Relaxed structures: Pm-3m MgAg(100) on P312 SrGeTeO6(11-22)

12 cells of MgAg(100) on 2 of SrGeTeO6(11-22), with [012] along [11-2-3]; the film is strained by +4.5% and −4.0% in the plane and +0.0% along its normal. The learned potential PET-MAD placed the film on the substrate, for up to three pairs of terminations. DFT then relaxed up to 6 Å on each side of the interface, with the rest of the substrate held and the rest of the film rigid, and the same atoms of each slab alone.

The interface (48 Ag, 20 Ge, 48 Mg, 120 O, 20 Sr and 20 Te atoms), relaxed in r2SCAN+rVV10:
276
Lattice="7.4032 0 0 0 17.5535 0 0 0 44.8" pbc="T T F"
O 4.408 4.316 6.637
O 4.408 13.093 6.637
O 6.325 6.313 7.28
O 6.325 15.089 7.28
O 6.321 2.377 7.388
O 6.321 11.154 7.388
Sr 0.632 4.13 7.768
Sr 0.632 12.906 7.768
Ge 4.764 2.91 7.897
Te 4.669 5.773 7.858
Ge 4.764 11.687 7.897
Te 4.669 14.549 7.858
O 2.878 2.709 8.033
O 2.758 6.025 8.035
O 2.878 11.486 8.033
O 2.758 14.802 8.035
O 2.386 8.747 8.328
O 2.386 17.523 8.328
O 5.087 4.357 9.069
O 5.087 13.134 9.069
Sr 6.616 0.054 9.159
O 4.623 7.197 9.173
Sr 6.616 8.83 9.159
O 4.623 15.974 9.173
O 4.685 1.592 9.273
O 4.685 10.369 9.273
Te 2.787 1.43 9.519
Ge 2.748 7.322 9.484
Te 2.787 10.206 9.519
Ge 2.748 16.099 9.484
O 0.898 1.757 9.846
O 0.896 7.083 9.85
O 0.898 10.533 9.846
O 0.896 15.86 9.85
O 0.683 4.363 10.164
O 0.683 13.14 10.164
O 3.017 8.727 10.737
O 3.017 17.504 10.737
O 2.893 6.046 10.891
O 2.893 14.823 10.891
O 2.869 2.72 10.972
O 2.869 11.497 10.972
Te 1.021 5.855 11.344
Te 1.021 14.632 11.344
Ge 1.032 2.925 11.362
Ge 1.032 11.702 11.362
Sr 4.68 4.371 11.482
Sr 4.68 13.147 11.482
O 6.597 2.761 11.767
O 6.557 6.04 11.796
O 6.597 11.537 11.767
O 6.557 14.816 11.796
O 6.367 8.755 11.996
O 6.367 17.532 11.996
O 1.404 4.375 12.534
O 1.404 13.152 12.534
O 1.166 1.677 12.788
O 1.15 7.113 12.805
O 1.166 10.454 12.788
O 1.15 15.89 12.805
Sr 3.002 0 13.205
Te 6.703 1.463 13.205
Ge 6.703 7.314 13.205
Sr 3.002 8.777 13.205
Te 6.703 10.239 13.205
Ge 6.703 16.091 13.205
O 4.838 1.677 13.621
O 4.853 7.113 13.605
O 4.838 10.454 13.621
O 4.853 15.89 13.605
O 4.6 4.375 13.875
O 4.6 13.152 13.875
O 7.073 8.764 14.382
O 7.073 17.541 14.382
O 6.835 6.065 14.635
O 6.835 14.842 14.635
O 6.819 2.724 14.652
O 6.819 11.501 14.652
Ge 4.969 2.926 15.052
Sr 1.268 4.388 15.052
Te 4.969 5.851 15.052
Ge 4.969 11.702 15.052
Sr 1.268 13.165 15.052
Te 4.969 14.628 15.052
O 3.119 2.724 15.452
O 3.104 6.065 15.469
O 3.119 11.501 15.452
O 3.104 14.842 15.469
O 2.865 8.764 15.722
O 2.865 17.541 15.722
O 5.339 4.375 16.229
O 5.339 13.152 16.229
O 5.1 1.677 16.483
O 5.085 7.113 16.499
O 5.1 10.454 16.483
O 5.085 15.89 16.499
Sr 6.937 0 16.899
Te 3.235 1.463 16.899
Ge 3.235 7.314 16.899
Sr 6.937 8.777 16.899
Te 3.235 10.239 16.899
Ge 3.235 16.091 16.899
O 1.37 1.677 17.316
O 1.385 7.113 17.299
O 1.37 10.454 17.316
O 1.385 15.89 17.299
O 1.131 4.375 17.57
O 1.131 13.152 17.57
O 3.605 8.764 18.076
O 3.605 17.541 18.076
O 3.351 2.724 18.346
O 3.366 6.065 18.33
O 3.351 11.501 18.346
O 3.366 14.842 18.33
Ge 1.501 2.926 18.746
Sr 5.203 4.388 18.746
Te 1.501 5.851 18.746
Ge 1.501 11.702 18.746
Sr 5.203 13.165 18.746
Te 1.501 14.628 18.746
O 7.054 2.724 19.146
O 7.054 11.501 19.146
O 7.039 6.065 19.163
O 7.039 14.842 19.163
O 6.8 8.764 19.417
O 6.8 17.541 19.417
O 1.845 4.371 19.937
O 1.906 13.139 19.904
O 1.636 1.618 20.115
O 1.587 7.107 20.217
O 1.646 10.463 20.184
O 1.634 15.873 20.199
Te 7.171 1.478 20.61
Ge 7.14 7.294 20.578
Sr 3.466 8.757 20.604
Te 7.172 10.238 20.599
Ge 7.183 16.098 20.574
Sr 3.467 17.528 20.656
O 5.31 7.074 20.953
O 5.373 15.81 20.986
O 5.296 1.583 21.099
O 5.319 10.441 21.085
O 4.993 4.23 21.223
O 5.054 13.113 21.526
O 0.147 8.729 21.743
O 0.145 17.494 21.765
O 7.343 11.496 22.042
O 0.036 14.754 21.988
O 7.402 2.65 22.058
O 7.201 6.069 22.128
Sr 1.886 12.998 22.284
Te 5.309 5.715 22.354
Sr 1.679 4.372 22.498
O 3.434 6.059 22.526
Ge 4.995 2.679 22.574
Ge 5.501 11.575 22.625
Te 5.623 14.63 22.552
O 3.274 2.438 22.798
O 3.618 11.359 22.939
O 3.16 8.722 23.171
O 3.049 16.961 23.175
O 5.532 4.239 23.586
Sr 1.204 1.087 23.661
O 5.803 10.285 23.926
O 6.063 12.909 23.893
O 5.64 1.693 24.025
O 5.219 6.884 23.959
Sr 7.36 8.195 24.047
O 3.278 14.021 23.999
Ge 3.337 7.146 24.071
O 1.759 6.421 24.437
Ge 2.936 15.693 24.382
Te 3.476 10.189 24.475
Mg 4.233 0.464 24.669
O 1.507 10.152 24.867
Mg 6.291 3.225 25.102
Mg 7.026 11.365 25.148
O 0.806 3.49 25.167
O 1.448 15.726 25.344
O 4.399 16.052 25.34
Mg 4.902 14.055 25.445
O 2.585 0.873 25.67
O 3.487 8.091 25.651
Mg 1.231 5.295 25.938
Mg 0.943 14.151 26.418
Mg 1.893 2.453 26.478
Te 4.042 4.43 26.664
Mg 1.906 9.047 26.729
Mg 1.811 17.042 26.811
Mg 4.906 7.549 26.901
Mg 3.855 11.933 27.372
Ag 6.513 9.83 27.494
Ag 6.316 12.812 27.554
Ag 0.106 7.273 27.784
Mg 6.309 4.909 28.2
Ag 1.283 11.498 28.231
Ag 6.662 15.677 28.311
Ag 0.21 1.094 28.427
Ag 4.908 2.167 28.592
Ag 2.432 14.184 28.646
Ag 1.531 3.981 28.723
Ag 3.93 9.568 28.748
Ag 3.769 16.836 28.722
Ag 2.818 6.852 28.767
Mg 1.543 9.081 29.886
Mg 2.548 1.615 30.02
Mg 5.28 7.507 30.024
Mg 4.7 14.593 30.007
Mg 1.335 16.362 30.046
Mg 6.217 10.666 30.064
Mg 0.159 13.413 30.094
Mg 5.771 0.119 30.23
Mg 3.883 4.543 30.177
Mg 6.935 3.018 30.324
Mg 0.708 6.078 30.304
Mg 3.187 11.875 30.27
Ag 0.45 0.916 31.811
Ag 4.769 2.379 31.811
Ag 1.684 3.842 31.811
Ag 6.003 5.305 31.811
Ag 2.918 6.768 31.811
Ag 7.237 8.23 31.811
Ag 4.152 9.693 31.811
Ag 1.067 11.156 31.811
Ag 5.386 12.619 31.811
Ag 2.301 14.082 31.811
Ag 6.62 15.544 31.811
Ag 3.535 17.007 31.811
Mg 5.694 0.185 33.453
Mg 2.61 1.648 33.453
Mg 6.928 3.111 33.453
Mg 3.844 4.574 33.453
Mg 0.759 6.036 33.453
Mg 5.078 7.499 33.453
Mg 1.993 8.962 33.453
Mg 6.311 10.425 33.453
Mg 3.227 11.887 33.453
Mg 0.142 13.35 33.453
Mg 4.461 14.813 33.453
Mg 1.376 16.276 33.453
Ag 0.448 0.917 35.066
Ag 4.767 2.38 35.066
Ag 1.682 3.843 35.066
Ag 6.001 5.306 35.066
Ag 2.916 6.768 35.066
Ag 7.235 8.231 35.066
Ag 4.15 9.694 35.066
Ag 1.065 11.157 35.066
Ag 5.384 12.62 35.066
Ag 2.299 14.082 35.066
Ag 6.618 15.545 35.066
Ag 3.533 17.008 35.066
Mg 5.693 0.184 36.728
Mg 2.609 1.647 36.728
Mg 6.927 3.11 36.728
Mg 3.842 4.573 36.728
Mg 0.758 6.035 36.728
Mg 5.076 7.498 36.728
Mg 1.992 8.961 36.728
Mg 6.31 10.424 36.728
Mg 3.226 11.887 36.728
Mg 0.141 13.349 36.728
Mg 4.459 14.812 36.728
Mg 1.375 16.275 36.728
Ag 0.449 0.917 38.27
Ag 4.767 2.38 38.27
Ag 1.683 3.842 38.27
Ag 6.001 5.305 38.27
Ag 2.917 6.768 38.27
Ag 7.235 8.231 38.27
Ag 4.15 9.694 38.27
Ag 1.066 11.156 38.27
Ag 5.384 12.619 38.27
Ag 2.3 14.082 38.27
Ag 6.618 15.545 38.27
Ag 3.533 17.008 38.27

The strained slab of Pm-3m MgAg(100) alone (48 Ag and 48 Mg atoms), relaxed in r2SCAN+rVV10:
96
Lattice="7.4032 0 0 0 17.5535 0 0 0 25.6" pbc="T T F"
Mg 2.689 1.348 7.092
Mg 7.005 2.813 7.091
Mg 3.922 4.275 7.092
Mg 0.838 5.737 7.09
Mg 5.155 7.202 7.092
Mg 2.07 8.664 7.091
Mg 6.391 10.125 7.092
Mg 3.304 11.59 7.091
Mg 0.22 13.053 7.092
Mg 4.54 14.513 7.091
Mg 1.454 15.978 7.092
Mg 5.773 17.44 7.09
Ag 0.527 0.62 8.633
Ag 4.848 2.08 8.633
Ag 1.762 3.543 8.632
Ag 6.082 5.008 8.632
Ag 2.995 6.47 8.632
Ag 7.317 7.929 8.633
Ag 4.229 9.397 8.631
Ag 1.146 10.859 8.633
Ag 5.464 12.318 8.633
Ag 2.379 13.784 8.633
Ag 6.697 15.247 8.634
Ag 3.615 16.707 8.632
Mg 2.688 1.349 10.32
Mg 7.006 2.813 10.32
Mg 3.922 4.275 10.32
Mg 0.838 5.737 10.32
Mg 5.155 7.201 10.32
Mg 2.071 8.664 10.32
Mg 6.39 10.125 10.32
Mg 3.305 11.589 10.32
Mg 0.22 13.052 10.32
Mg 4.539 14.514 10.32
Mg 1.454 15.978 10.32
Mg 5.773 17.44 10.321
Ag 0.529 0.618 11.981
Ag 4.847 2.081 11.981
Ag 1.762 3.544 11.981
Ag 6.081 5.006 11.981
Ag 2.996 6.469 11.981
Ag 7.315 7.932 11.981
Ag 4.23 9.395 11.981
Ag 1.146 10.858 11.981
Ag 5.464 12.32 11.981
Ag 2.379 13.783 11.981
Ag 6.698 15.246 11.981
Ag 3.613 16.709 11.981
Mg 2.688 1.349 13.623
Mg 7.007 2.812 13.623
Mg 3.922 4.275 13.623
Mg 0.837 5.738 13.623
Mg 5.156 7.201 13.623
Mg 2.071 8.663 13.623
Mg 6.39 10.126 13.623
Mg 3.305 11.589 13.623
Mg 0.22 13.052 13.623
Mg 4.539 14.514 13.623
Mg 1.454 15.977 13.623
Mg 5.773 17.44 13.623
Ag 0.527 0.619 15.236
Ag 4.845 2.082 15.236
Ag 1.76 3.544 15.236
Ag 6.079 5.007 15.236
Ag 2.994 6.47 15.236
Ag 7.313 7.933 15.236
Ag 4.228 9.396 15.236
Ag 1.143 10.858 15.236
Ag 5.462 12.321 15.236
Ag 2.377 13.784 15.236
Ag 6.696 15.247 15.236
Ag 3.611 16.709 15.236
Mg 2.687 1.349 16.898
Mg 7.005 2.811 16.898
Mg 3.921 4.274 16.898
Mg 0.836 5.737 16.898
Mg 5.155 7.2 16.898
Mg 2.07 8.662 16.898
Mg 6.388 10.125 16.898
Mg 3.304 11.588 16.898
Mg 0.219 13.051 16.898
Mg 4.538 14.514 16.898
Mg 1.453 15.976 16.898
Mg 5.772 17.439 16.898
Ag 0.527 0.618 18.44
Ag 4.846 2.081 18.44
Ag 1.761 3.544 18.44
Ag 6.079 5.007 18.44
Ag 2.995 6.47 18.44
Ag 7.313 7.932 18.44
Ag 4.229 9.395 18.44
Ag 1.144 10.858 18.44
Ag 5.462 12.321 18.44
Ag 2.378 13.784 18.44
Ag 6.696 15.246 18.44
Ag 3.612 16.709 18.44

The interface (48 Ag, 20 Ge, 48 Mg, 120 O, 20 Sr and 20 Te atoms), relaxed in r2SCAN+rVV10:
276
Lattice="7.4032 0 0 0 17.5535 0 0 0 44.8" pbc="T T F"
O 4.408 4.316 6.758
O 4.408 13.093 6.758
O 6.325 6.313 7.401
O 6.325 15.089 7.401
O 6.321 2.377 7.509
O 6.321 11.154 7.509
Sr 0.632 4.13 7.889
Sr 0.632 12.906 7.889
Ge 4.764 2.91 8.018
Te 4.669 5.773 7.979
Ge 4.764 11.687 8.018
Te 4.669 14.549 7.979
O 2.878 2.709 8.154
O 2.758 6.025 8.156
O 2.878 11.486 8.154
O 2.758 14.802 8.156
O 2.386 8.747 8.449
O 2.386 17.523 8.449
O 5.087 4.357 9.19
O 5.087 13.134 9.19
Sr 6.616 0.054 9.28
O 4.623 7.197 9.294
Sr 6.616 8.83 9.28
O 4.623 15.974 9.294
O 4.685 1.592 9.394
O 4.685 10.369 9.394
Te 2.787 1.43 9.64
Ge 2.748 7.322 9.605
Te 2.787 10.206 9.64
Ge 2.748 16.099 9.605
O 0.898 1.757 9.967
O 0.896 7.083 9.971
O 0.898 10.533 9.967
O 0.896 15.86 9.971
O 0.683 4.363 10.285
O 0.683 13.14 10.285
O 3.017 8.727 10.858
O 3.017 17.504 10.858
O 2.893 6.046 11.012
O 2.893 14.823 11.012
O 2.869 2.72 11.093
O 2.869 11.497 11.093
Ge 1.032 2.925 11.483
Te 1.021 5.855 11.465
Ge 1.032 11.702 11.483
Te 1.021 14.632 11.465
Sr 4.68 4.371 11.603
Sr 4.68 13.147 11.603
O 6.597 2.761 11.888
O 6.557 6.04 11.917
O 6.597 11.537 11.888
O 6.557 14.816 11.917
O 6.367 8.755 12.117
O 6.367 17.532 12.117
O 1.404 4.375 12.655
O 1.404 13.152 12.655
O 1.166 1.677 12.909
O 1.15 7.113 12.926
O 1.166 10.454 12.909
O 1.15 15.89 12.926
Sr 3.002 0 13.326
Te 6.703 1.463 13.326
Ge 6.703 7.314 13.326
Sr 3.002 8.777 13.326
Te 6.703 10.239 13.326
Ge 6.703 16.091 13.326
O 4.838 1.677 13.742
O 4.853 7.113 13.726
O 4.838 10.454 13.742
O 4.853 15.89 13.726
O 4.6 4.375 13.996
O 4.6 13.152 13.996
O 7.073 8.764 14.502
O 7.073 17.541 14.502
O 6.819 2.724 14.773
O 6.835 6.065 14.756
O 6.819 11.501 14.773
O 6.835 14.842 14.756
Ge 4.969 2.926 15.173
Sr 1.268 4.388 15.173
Te 4.969 5.851 15.173
Ge 4.969 11.702 15.173
Sr 1.268 13.165 15.173
Te 4.969 14.628 15.173
O 3.119 2.724 15.573
O 3.104 6.065 15.589
O 3.119 11.501 15.573
O 3.104 14.842 15.589
O 2.865 8.764 15.843
O 2.865 17.541 15.843
O 5.339 4.375 16.35
O 5.339 13.152 16.35
O 5.1 1.677 16.604
O 5.085 7.113 16.62
O 5.1 10.454 16.604
O 5.085 15.89 16.62
Sr 6.937 0 17.02
Te 3.235 1.463 17.02
Ge 3.235 7.314 17.02
Sr 6.937 8.777 17.02
Te 3.235 10.239 17.02
Ge 3.235 16.091 17.02
O 1.37 1.677 17.437
O 1.385 7.113 17.42
O 1.37 10.454 17.437
O 1.385 15.89 17.42
O 1.131 4.375 17.691
O 1.131 13.152 17.691
O 3.605 8.764 18.197
O 3.605 17.541 18.197
O 3.351 2.724 18.467
O 3.366 6.065 18.451
O 3.351 11.501 18.467
O 3.366 14.842 18.451
Ge 1.501 2.926 18.867
Sr 5.203 4.388 18.867
Te 1.501 5.851 18.867
Ge 1.501 11.702 18.867
Sr 5.203 13.165 18.867
Te 1.501 14.628 18.867
O 7.054 2.724 19.267
O 7.039 6.065 19.284
O 7.054 11.501 19.267
O 7.039 14.842 19.284
O 6.8 8.764 19.538
O 6.8 17.541 19.538
O 1.844 4.372 20.069
O 1.855 13.15 20.065
O 1.644 1.656 20.265
O 1.617 7.125 20.309
O 1.644 10.45 20.271
O 1.618 15.894 20.314
Te 7.176 1.463 20.688
Ge 7.168 7.322 20.693
Te 7.173 10.257 20.704
Ge 7.168 16.08 20.711
Sr 3.463 8.797 20.764
Sr 3.465 17.546 20.76
O 5.303 1.663 21.118
O 5.314 10.458 21.148
O 5.321 7.141 21.163
O 5.344 15.897 21.176
O 5.17 4.367 21.389
O 5.107 13.134 21.434
O 0.206 8.77 21.832
O 0.19 17.53 21.845
O 7.309 2.7 22.132
O 7.332 11.522 22.135
O 7.317 6.161 22.197
O 7.343 14.878 22.181
Ge 5.471 2.883 22.575
Te 5.451 5.839 22.595
Ge 5.504 11.669 22.642
Sr 1.714 13.194 22.64
Te 5.476 14.598 22.627
Sr 1.615 4.407 22.712
O 3.593 2.861 22.934
O 3.583 5.948 22.997
O 3.593 11.566 23.023
O 3.601 14.853 23.02
O 3.198 0.052 23.508
O 3.357 8.721 23.534
O 5.945 4.347 23.723
O 5.894 13.134 23.796
O 5.521 1.637 23.922
O 5.592 10.363 23.925
O 5.453 7.017 24.149
O 5.542 15.888 24.1
Sr 0.05 0.136 24.181
Sr 0.153 8.553 24.151
Te 3.448 1.738 24.478
O 1.554 2.087 24.478
Ge 3.52 7.154 24.474
Te 3.591 10.38 24.522
Ge 3.644 16.1 24.471
O 1.799 6.74 24.605
O 1.663 10.5 24.669
O 2.052 15.508 25.014
Ag 5.918 4.367 25.976
O 4.146 16.813 26.081
Ag 1.089 5.46 26.187
O 3.86 7.56 26.253
Ag 2.7 13.935 26.62
Ag 6.284 15.507 26.571
Ag 0.655 2.585 26.671
Ag 7.145 12.771 26.651
Ag 5.205 1.411 26.834
Ag 5.796 8.864 26.836
Ag 0.951 10.149 26.801
Ag 3.374 3.822 26.917
Ag 1.584 16.865 26.872
Ag 4.356 11.46 26.971
Mg 4.52 6.228 27.678
Mg 3.166 8.81 27.794
Mg 4.052 16.462 28.036
Mg 0.271 7.565 28.292
Mg 7.091 0.345 28.393
Mg 5.881 3.385 28.442
Mg 2.041 12.073 28.427
Mg 5.132 13.559 28.397
Mg 0.705 14.832 28.436
Mg 2.602 1.693 28.458
Mg 1.341 4.636 28.596
Mg 6.478 10.678 28.602
Ag 5.292 8.245 29.78
Ag 4.85 1.024 29.903
Ag 2.51 6.92 29.881
Ag 1.351 9.755 29.858
Ag 4.161 11.16 29.94
Ag 1.839 17.045 29.936
Ag 3.666 4.062 29.97
Ag 6.578 5.548 30.026
Ag 3.004 14.314 29.966
Ag 5.998 15.717 30.001
Ag 0.5 2.479 30.124
Ag 7.308 12.793 30.145
Mg 7.004 0.317 31.647
Mg 2.685 1.78 31.647
Mg 5.77 3.243 31.647
Mg 1.451 4.705 31.647
Mg 4.536 6.168 31.647
Mg 0.217 7.631 31.647
Mg 3.302 9.094 31.647
Mg 6.387 10.557 31.647
Mg 2.068 12.019 31.647
Mg 5.153 13.482 31.647
Mg 0.834 14.945 31.647
Mg 3.919 16.408 31.647
Ag 4.844 1.048 33.289
Ag 0.526 2.511 33.289
Ag 3.611 3.974 33.289
Ag 6.695 5.437 33.289
Ag 2.377 6.9 33.289
Ag 5.461 8.362 33.289
Ag 1.143 9.825 33.289
Ag 4.227 11.288 33.289
Ag 7.312 12.751 33.289
Ag 2.994 14.214 33.289
Ag 6.078 15.676 33.289
Ag 1.76 17.139 33.289
Mg 7.003 0.318 34.886
Mg 2.685 1.781 34.886
Mg 5.769 3.244 34.886
Mg 1.451 4.706 34.886
Mg 4.535 6.169 34.886
Mg 0.217 7.632 34.886
Mg 3.302 9.095 34.886
Mg 6.386 10.557 34.886
Mg 2.068 12.02 34.886
Mg 5.152 13.483 34.886
Mg 0.834 14.946 34.886
Mg 3.918 16.409 34.886
Ag 4.844 1.049 36.548
Ag 0.526 2.511 36.548
Ag 3.61 3.974 36.548
Ag 6.695 5.437 36.548
Ag 2.377 6.9 36.548
Ag 5.461 8.363 36.548
Ag 1.143 9.825 36.548
Ag 4.227 11.288 36.548
Ag 7.312 12.751 36.548
Ag 2.993 14.214 36.548
Ag 6.078 15.677 36.548
Ag 1.76 17.139 36.548
Mg 7.003 0.317 38.096
Mg 2.684 1.78 38.096
Mg 5.769 3.243 38.096
Mg 1.45 4.705 38.096
Mg 4.535 6.168 38.096
Mg 0.217 7.631 38.096
Mg 3.301 9.094 38.096
Mg 6.386 10.556 38.096
Mg 2.067 12.019 38.096
Mg 5.152 13.482 38.096
Mg 0.834 14.945 38.096
Mg 3.918 16.408 38.096

The strained slab of Pm-3m MgAg(100) alone (48 Ag and 48 Mg atoms), relaxed in r2SCAN+rVV10:
96
Lattice="7.4032 0 0 0 17.5535 0 0 0 25.6" pbc="T T F"
Ag 4.688 1.005 7.138
Ag 0.651 2.607 7.139
Ag 3.445 3.928 7.137
Ag 6.828 5.533 7.138
Ag 2.22 6.854 7.139
Ag 5.582 8.454 7.14
Ag 1.004 9.794 7.14
Ag 4.33 11.366 7.141
Ag 7.183 12.724 7.141
Ag 3.092 14.293 7.14
Ag 5.939 15.644 7.141
Ag 1.871 17.226 7.139
Mg 6.986 0.348 8.575
Mg 5.752 3.27 8.564
Mg 4.522 6.19 8.565
Mg 3.287 9.112 8.578
Mg 2.054 12.043 8.589
Mg 0.818 14.974 8.587
Mg 2.668 1.801 8.788
Mg 1.435 4.731 8.793
Mg 0.204 7.662 8.786
Mg 6.373 10.587 8.777
Mg 5.136 13.506 8.772
Mg 3.901 16.428 8.779
Ag 4.881 1.097 10.354
Ag 0.455 2.513 10.354
Ag 3.65 4.022 10.354
Ag 6.624 5.438 10.352
Ag 2.417 6.948 10.355
Ag 5.395 8.363 10.354
Ag 1.177 9.874 10.358
Ag 4.165 11.288 10.356
Ag 7.343 12.799 10.357
Ag 2.932 14.215 10.357
Ag 6.11 15.724 10.355
Ag 1.693 17.14 10.357
Mg 6.989 0.341 11.991
Mg 2.67 1.804 11.991
Mg 5.755 3.267 11.991
Mg 1.436 4.73 11.991
Mg 4.521 6.192 11.991
Mg 0.202 7.655 11.991
Mg 3.287 9.118 11.991
Mg 6.372 10.581 11.991
Mg 2.053 12.044 11.991
Mg 5.138 13.506 11.991
Mg 0.819 14.969 11.991
Mg 3.904 16.432 11.991
Ag 4.829 1.073 13.633
Ag 0.511 2.535 13.633
Ag 3.596 3.998 13.633
Ag 6.68 5.461 13.633
Ag 2.362 6.924 13.633
Ag 5.446 8.387 13.633
Ag 1.128 9.849 13.633
Ag 4.213 11.312 13.633
Ag 7.297 12.775 13.633
Ag 2.979 14.238 13.633
Ag 6.063 15.701 13.633
Ag 1.745 17.163 13.633
Mg 6.988 0.342 15.23
Mg 2.67 1.805 15.23
Mg 5.754 3.268 15.23
Mg 1.436 4.731 15.23
Mg 4.521 6.193 15.23
Mg 0.202 7.656 15.23
Mg 3.287 9.119 15.23
Mg 6.371 10.582 15.23
Mg 2.053 12.044 15.23
Mg 5.137 13.507 15.23
Mg 0.819 14.97 15.23
Mg 3.904 16.433 15.23
Ag 4.829 1.073 16.893
Ag 0.511 2.536 16.893
Ag 3.596 3.998 16.893
Ag 6.68 5.461 16.893
Ag 2.362 6.924 16.893
Ag 5.446 8.387 16.893
Ag 1.128 9.85 16.893
Ag 4.212 11.312 16.893
Ag 7.297 12.775 16.893
Ag 2.979 14.238 16.893
Ag 6.063 15.701 16.893
Ag 1.745 17.163 16.893
Mg 6.988 0.341 18.44
Mg 2.669 1.804 18.44
Mg 5.754 3.267 18.44
Mg 1.436 4.73 18.44
Mg 4.52 6.192 18.44
Mg 0.202 7.655 18.44
Mg 3.286 9.118 18.44
Mg 6.371 10.581 18.44
Mg 2.053 12.043 18.44
Mg 5.137 13.506 18.44
Mg 0.819 14.969 18.44
Mg 3.903 16.432 18.44
